Relaxed structures: Ir(111) on Na2O(111) (antifluorite structure)

The metal film is strained to fit the substrate, and the learned potential PET-MAD placed it. DFT then relaxed the substrate's upper half and the film's two nearest planes, with the rest of the film rigid.

The substrate's slab alone (24 Na and 12 O atoms), relaxed in r2SCAN+rVV10:
36
Lattice="7.7469 0 0 3.8734 6.709 0 0 0 28.7301" pbc="T T F"
Na 3.872 2.235 5.5
Na 7.745 2.235 5.5
Na 5.809 5.589 5.5
Na 9.682 5.589 5.5
O 1.935 1.117 6.307
O 5.809 1.117 6.307
O 3.872 4.471 6.307
O 7.745 4.471 6.307
Na 1.935 3.353 7.095
Na 5.809 3.353 7.095
Na 3.872 6.707 7.095
Na 7.745 6.707 7.095
Na 1.937 1.118 8.681
Na 5.81 1.118 8.681
Na 3.873 4.472 8.681
Na 7.747 4.472 8.681
O 0 0 9.472
O 3.873 0 9.472
O 1.937 3.354 9.472
O 5.81 3.354 9.472
Na 3.873 2.236 10.263
Na 7.747 2.236 10.263
Na 5.81 5.59 10.263
Na 9.683 5.59 10.263
Na 5.809 3.353 11.848
Na 9.682 3.353 11.848
Na 7.745 6.708 11.848
Na 11.619 6.708 11.848
O 3.872 2.234 12.636
O 7.745 2.234 12.636
O 5.808 5.589 12.636
O 9.682 5.589 12.636
Na 1.934 1.116 13.443
Na 5.807 1.116 13.443
Na 3.87 4.471 13.443
Na 7.744 4.471 13.443

The strained film alone (36 Ir atoms), relaxed in r2SCAN+rVV10:
36
Lattice="7.7469 0 0 3.8734 6.709 0 0 0 28.7301" pbc="T T F"
Ir 2.456 0.763 15.586
Ir 5.038 0.763 15.586
Ir 7.621 0.763 15.586
Ir 3.747 2.999 15.586
Ir 6.329 2.999 15.586
Ir 8.912 2.999 15.586
Ir 5.038 5.236 15.586
Ir 7.621 5.236 15.586
Ir 10.203 5.236 15.586
Ir 1.171 1.512 17.826
Ir 3.753 1.512 17.826
Ir 6.335 1.512 17.826
Ir 2.462 3.748 17.826
Ir 5.044 3.748 17.826
Ir 7.626 3.748 17.826
Ir 3.753 5.985 17.826
Ir 6.335 5.985 17.826
Ir 8.918 5.985 17.826
Ir 1.166 0.018 20.082
Ir 3.749 0.018 20.082
Ir 6.331 0.018 20.082
Ir 2.457 2.255 20.082
Ir 5.04 2.255 20.082
Ir 7.622 2.255 20.082
Ir 3.749 4.491 20.082
Ir 6.331 4.491 20.082
Ir 8.913 4.491 20.082
Ir 2.457 0.764 22.296
Ir 5.04 0.764 22.296
Ir 7.622 0.764 22.296
Ir 3.749 3 22.296
Ir 6.331 3 22.296
Ir 8.913 3 22.296
Ir 5.04 5.236 22.296
Ir 7.622 5.236 22.296
Ir 10.204 5.236 22.296
